Relaxed point defects in Ni3PtSb8 (P2/m)

Each is one defect in a periodic cell, named by the atoms that it adds and removes. Nearby atoms may have rearranged, and its site needn't be the most stable one. Unless it was free, the lattice is the bulk crystal's, which may come from another functional.

One Ni vacancy (Ni11Pt4Sb32), relaxed in r2SCAN:
47
Lattice="5.2483 -7.8531 -0.002 5.2483 7.8531 -0.002 10.4694 0 12.7192" pbc="T T T"
Ni 5.248 -3.953 -0.002
Ni 5.248 0 -0.002
Ni 5.248 3.953 -0.002
Sb 6.729 -1.983 0.835
Sb 6.729 1.983 0.835
Sb 6.71 -5.901 0.921
Sb 6.71 5.901 0.921
Sb 9.307 -3.931 2.244
Sb 9.341 0 2.151
Sb 9.307 3.931 2.244
Sb 4.082 0 2.266
Ni 7.869 -1.96 3.125
Ni 7.869 1.96 3.125
Ni 7.886 -5.881 3.158
Ni 7.886 5.881 3.158
Sb 6.431 0 3.94
Sb 11.645 0 3.94
Sb 6.409 -3.925 3.951
Sb 6.409 3.925 3.951
Sb 8.931 -5.885 5.442
Sb 8.943 -1.961 5.405
Sb 8.943 1.961 5.405
Sb 8.931 5.885 5.442
Pt 10.483 -3.921 6.358
Pt 5.235 0 6.36
Pt 10.483 0 6.358
Pt 10.483 3.921 6.358
Sb 12.034 -5.885 7.273
Sb 12.023 -1.961 7.31
Sb 12.023 1.961 7.31
Sb 12.034 5.885 7.273
Sb 14.557 -3.925 8.764
Sb 9.321 0 8.775
Sb 14.535 0 8.775
Sb 14.557 3.925 8.764
Ni 13.08 -5.881 9.557
Ni 13.097 -1.96 9.59
Ni 13.097 1.96 9.59
Ni 13.08 5.881 9.557
Sb 16.884 0 10.45
Sb 11.659 -3.931 10.472
Sb 11.659 3.931 10.472
Sb 11.625 0 10.565
Sb 14.256 -5.901 11.795
Sb 14.256 5.901 11.795
Sb 14.237 -1.983 11.88
Sb 14.237 1.983 11.88

One Pt vacancy (Ni12Pt3Sb32), relaxed in r2SCAN:
47
Lattice="5.2483 -7.8531 -0.002 5.2483 7.8531 -0.002 10.4694 0 12.7192" pbc="T T T"
Ni 5.248 -3.932 -0.002
Ni 0 0 0
Ni 5.248 0 -0.002
Ni 5.248 3.932 -0.002
Sb 6.718 -1.97 0.837
Sb 6.718 1.97 0.837
Sb 6.702 -5.888 0.884
Sb 6.702 5.888 0.884
Sb 9.337 -3.925 2.275
Sb 4.053 0 2.283
Sb 9.343 0 2.256
Sb 9.337 3.925 2.275
Ni 7.865 -5.893 3.144
Ni 7.853 -1.967 3.111
Ni 7.853 1.967 3.111
Ni 7.865 5.893 3.144
Sb 6.443 -3.918 3.982
Sb 6.397 0 3.952
Sb 6.443 3.918 3.982
Sb 11.634 0 4.069
Sb 9.002 -1.821 5.359
Sb 9.002 1.821 5.359
Sb 8.91 -5.865 5.475
Sb 8.91 5.865 5.475
Pt 10.483 -3.85 6.358
Pt 5.235 0 6.36
Pt 10.483 3.85 6.358
Sb 12.056 -5.865 7.24
Sb 12.056 5.865 7.24
Sb 11.964 -1.821 7.356
Sb 11.964 1.821 7.356
Sb 9.332 0 8.647
Sb 14.523 -3.918 8.733
Sb 14.523 3.918 8.733
Sb 14.569 0 8.764
Ni 13.101 -5.893 9.571
Ni 13.113 -1.967 9.605
Ni 13.113 1.967 9.605
Ni 13.101 5.893 9.571
Sb 11.629 -3.925 10.441
Sb 16.913 0 10.432
Sb 11.629 3.925 10.441
Sb 11.623 0 10.459
Sb 14.264 -5.888 11.832
Sb 14.264 5.888 11.832
Sb 14.248 -1.97 11.879
Sb 14.248 1.97 11.879

One Sb vacancy (Ni12Pt4Sb31), relaxed in r2SCAN:
47
Lattice="5.2483 -7.8531 -0.002 5.2483 7.8531 -0.002 10.4694 0 12.7192" pbc="T T T"
Sb 6.706 1.963 0.839
Sb 6.684 -2.004 0.864
Sb 6.684 5.931 0.864
Sb 9.276 -3.968 2.224
Sb 4.027 0.041 2.226
Sb 9.331 0.02 2.233
Sb 9.331 3.906 2.233
Ni 7.866 -1.951 3.121
Ni 7.84 1.963 3.132
Ni 7.866 5.878 3.121
Ni 7.947 -5.89 3.228
Sb 6.43 -3.965 3.926
Sb 6.383 -0.003 3.937
Sb 11.679 0.039 3.924
Sb 6.383 3.929 3.937
Sb 8.936 -1.959 5.403
Sb 8.928 1.963 5.41
Sb 8.936 5.885 5.403
Sb 8.942 -5.89 5.476
Pt 10.481 0.002 6.348
Pt 10.481 3.924 6.348
Pt 10.488 -3.918 6.372
Pt 15.737 -0.008 6.37
Sb 12.04 -5.89 7.307
Sb 12.032 -1.949 7.287
Sb 12.021 1.963 7.324
Sb 12.032 5.876 7.287
Sb 14.56 -3.92 8.768
Sb 9.311 -0.007 8.77
Sb 14.539 0.018 8.78
Sb 14.539 3.909 8.78
Ni 13.113 -5.89 9.602
Ni 13.077 -1.954 9.569
Ni 13.088 1.963 9.633
Ni 13.077 5.881 9.569
Sb 11.635 -3.94 10.462
Sb 11.632 -0.008 10.506
Sb 16.883 0.013 10.46
Sb 11.632 3.935 10.506
Sb 14.206 -1.904 11.828
Sb 14.206 5.83 11.828
Sb 14.309 -5.89 11.901
Sb 14.162 1.963 11.998
Ni 15.594 -3.827 12.67
Ni 20.842 -0.1 12.668
Ni 15.727 -0.008 12.709
Ni 15.727 3.935 12.709
